Relaxed structures: F-43m SiC(110) on Fm-3m MgO(100)

2 cells of SiC(110) on 3 of MgO(100), with [1-10] along [011]; the film is strained by +2.0% and −3.8% in the plane and −0.3% along its normal. The learned potential PET-MAD placed the film on the substrate, for up to three pairs of terminations. DFT then relaxed up to 6 Å on each side of the interface, with the rest of the substrate held and the rest of the film rigid, and the same atoms of each slab alone.

The interface (24 C, 27 Mg, 27 O and 24 Si atoms), relaxed in r2SCAN+rVV10:
102
Lattice="2.9591 0 0 0 8.8772 0 0 0 50.4" pbc="T T F"
Mg 2.956 0 7.267
O 1.477 1.479 7.251
Mg 2.956 2.959 7.267
O 1.477 4.438 7.251
Mg 2.956 5.918 7.267
O 1.477 7.397 7.251
O 2.956 -0.001 9.374
Mg 1.477 1.479 9.355
O 2.956 2.958 9.374
Mg 1.477 4.439 9.355
O 2.956 5.918 9.374
Mg 1.477 7.397 9.355
Mg 2.957 0 11.45
Mg 2.957 2.959 11.45
Mg 2.957 5.918 11.45
O 1.478 1.479 11.467
O 1.478 4.438 11.467
O 1.478 7.397 11.467
O 0 0 13.55
Mg 1.48 1.48 13.55
O 0 2.959 13.55
Mg 1.48 4.439 13.55
O 0 5.918 13.55
Mg 1.48 7.398 13.55
Mg 0 0 15.642
O 1.48 1.48 15.642
Mg 0 2.959 15.642
O 1.48 4.439 15.642
Mg 0 5.918 15.642
O 1.48 7.398 15.642
O 0 0 17.734
Mg 1.48 1.48 17.734
O 0 2.959 17.734
Mg 1.48 4.439 17.734
O 0 5.918 17.734
Mg 1.48 7.398 17.734
O 1.48 1.447 19.845
Mg 0 2.958 19.834
O 1.48 4.454 19.815
Mg 0 5.928 19.832
O 1.48 7.418 19.841
Mg 0 8.873 19.836
O 0 2.943 21.854
Mg 1.48 4.48 21.9
O 0 5.975 21.934
Mg 1.48 7.373 21.941
Mg 1.48 1.482 21.952
O 0 8.826 22.1
Mg 0.001 3.028 23.91
O 1.48 4.399 23.855
O 1.48 1.595 24.01
Mg 0.001 0.27 24.288
Mg 0.001 5.663 24.407
O 1.481 7.114 24.749
C 0.001 4.29 26.371
Si 1.48 7.763 26.351
C 0.001 8.775 26.419
Si 1.48 3.377 26.687
C 1.48 6.536 27.835
Si 0.001 0.954 27.875
C 1.48 2.078 27.939
Si 0.001 5.446 27.877
C 0.001 4.342 29.44
Si 1.481 7.637 29.409
C 0.001 8.76 29.437
Si 1.48 3.216 29.477
Si 0.001 0.968 30.963
C 1.481 2.099 30.976
Si 0.001 5.43 30.971
C 1.481 6.55 30.959
Si 1.481 3.202 32.501
C 0.002 4.328 32.501
Si 1.481 7.641 32.501
C 0.002 8.767 32.501
Si 0.001 0.983 34.034
C 1.481 2.109 34.034
Si 0.001 5.422 34.034
C 1.481 6.548 34.034
Si 1.481 3.202 35.567
C 0.002 4.328 35.567
Si 1.481 7.641 35.567
C 0.002 8.767 35.567
Si 0.001 0.983 37.1
C 1.481 2.109 37.1
Si 0.001 5.422 37.1
C 1.481 6.548 37.1
Si 1.48 3.2 38.632
C 0.001 4.324 38.627
Si 1.48 7.638 38.632
C 0.001 8.763 38.627
Si 0 0.986 40.139
Si 0 5.425 40.139
C 1.48 2.113 40.166
C 1.48 6.552 40.166
Si 1.479 3.201 41.745
C 2.958 4.304 41.7
Si 1.479 7.64 41.745
C 2.958 8.743 41.7
Si 2.957 1.208 42.959
Si 2.957 5.647 42.959
C 1.478 2.086 43.216
C 1.478 6.525 43.216

The strained slab of F-43m SiC(110) alone (24 C and 24 Si atoms), relaxed in r2SCAN+rVV10:
48
Lattice="2.9591 0 0 0 8.8772 0 0 0 30.24" pbc="T T F"
C 0.004 4.321 6.697
C 0.004 8.76 6.696
Si 1.483 3.421 6.941
Si 1.483 7.86 6.94
Si 0.004 0.993 8.165
C 1.484 2.096 8.212
Si 0.004 5.432 8.165
C 1.484 6.535 8.211
Si 1.484 3.227 9.77
C 0.005 4.353 9.752
Si 1.484 7.665 9.77
C 0.005 8.791 9.752
Si 0.005 0.996 11.284
C 1.485 2.121 11.288
Si 0.005 5.435 11.284
C 1.485 6.56 11.288
Si 1.484 3.219 12.821
C 0.005 4.345 12.821
Si 1.484 7.657 12.821
C 0.005 8.783 12.821
Si 0.005 1 14.354
C 1.485 2.125 14.354
Si 0.005 5.438 14.354
C 1.485 6.564 14.354
Si 1.484 3.219 15.887
C 0.005 4.345 15.887
Si 1.484 7.657 15.887
C 0.005 8.783 15.887
Si 0.005 1 17.419
C 1.485 2.125 17.42
Si 0.005 5.438 17.419
C 1.485 6.564 17.42
C 0.004 4.341 18.947
C 0.004 8.78 18.947
Si 1.484 3.216 18.951
Si 1.484 7.655 18.951
Si 0.004 1.002 20.458
C 1.483 2.129 20.486
Si 0.004 5.441 20.458
C 1.483 6.568 20.486
C 0.003 4.321 22.02
C 0.003 8.759 22.02
Si 1.483 3.217 22.065
Si 1.483 7.656 22.065
Si 0.001 1.224 23.279
Si 0.001 5.663 23.279
C 1.482 2.103 23.536
C 1.482 6.541 23.536
